Computed properties of CdAl4Sb2As2Se (Pm)

This crystal was modelled from CdAl4As4Se (R3m; itself a constructed crystal) by replacing 50% of the As by Sb in an ordered pattern.

Method
VASP relaxed the cell in PBEsol, with PBE PAW potentials (Al, As, Se, Cd, Sb), a 450 eV cutoff, Gaussian smearing of 0.02 eV. That geometry also served for the hybrid HSE06 (VASP). A copy was also relaxed with the machine-learned potential MACE-MPA-0.

Computing times, on virtual CPUs of a shared Intel Xeon server
Method | k-points | One run
PBEsol (VASP) | 5×3×1 | 3.2 min on 1 CPU
r2SCAN (VASP) | 5×3×1 | 3 min on 2 CPUs
TM (VASP) | 5×3×1 | 1.7 min on 4 CPUs
B1WC (VASP) | 3×2×1 | 2.8 min on 6 CPUs
HSE06 (VASP) | 4×2×1 | 3.3 min on 12 CPUs
MACE-MPA-0 | n/a | under 1 s on 1 CPU
One run is the wall time to compute the 20-atom cell from scratch, at fixed geometry with those k-points, plus any analysis of its bands, orbitals and charges, which differs between methods. Semilocal runs correct the energies, forces and stresses of HSE06 (VASP) for a coarse k-mesh, and a single run's time leaves them out.

Spin-orbit coupling is left out of the properties listed below, though the crystal holds Sb. Optical values are for the mean permittivity over polarisations, from direct transitions, broadened by 0.1 eV or more, and lack excitons, local fields and phonons. They have a k-mesh of their own (8×4×2), which can leave them a few per cent off. For HSE06 they come from the transitions of PBEsol, all moved by the difference between the direct gaps, which can jump by a few tenths of an eV where that gap changes its k-point or its bands. The onset of absorption is not the band gap. In tests on known crystals, it was typically 23% too low in PBEsol and 8% too low in r2SCAN, but 9% too high with the hybrid HSE06. The HSE06 k-mesh is coarse, which can put its gap about 0.05 eV off.

Structure
The crystal is monoclinic (Pm). Its primitive cell in POSCAR format:
CdAl4Sb2As2Se
1.0
-2.1061 -3.6479 0
-6.2976 3.6359 -0.0026
2.0941 -1.209 -17.2019
Al Sb As Se Cd
8 4 4 2 2
Direct
0 0.21 0.5876
0.5 0.6832 0.5974
0.5 0.889 0.2018
0 0.4096 0.1904
0.5 0.0818 0.7889
0 0.6089 0.791
0 0.8094 0.3917
0.5 0.2879 0.3972
0 0.0466 0.1477
0 0.2498 0.7407
0 0.4487 0.3441
0 0.8466 0.5454
0.5 0.5529 0.1488
0.5 0.7427 0.7435
0.5 0.9492 0.3473
0.5 0.3472 0.5424
0.5 0.1459 0.9293
0 0.642 0.9307
0 0.9961 0.9899
0.5 0.5034 0.9974

Properties
Band gap (eV): PBEsol gives 0.63, HSE06 gives 1.39
Formation energy (eV/atom): PBEsol gives −0.308, MACE-MPA-0 gives −0.361
Volume per atom (Å³): PBEsol gives 26.35, MACE-MPA-0 gives 26.96
Onset of strong absorption (10 per μm), in eV: PBEsol gives 2.17, HSE06 gives 2.78

In PBEsol the gap is direct in this ordered cell; the valence edge is mainly Sb p and As p.

Stability
Its PBEsol energy of mixing from CdAl4As4Se and CdAl4Sb4Se in the R3m structure is +21 meV/atom.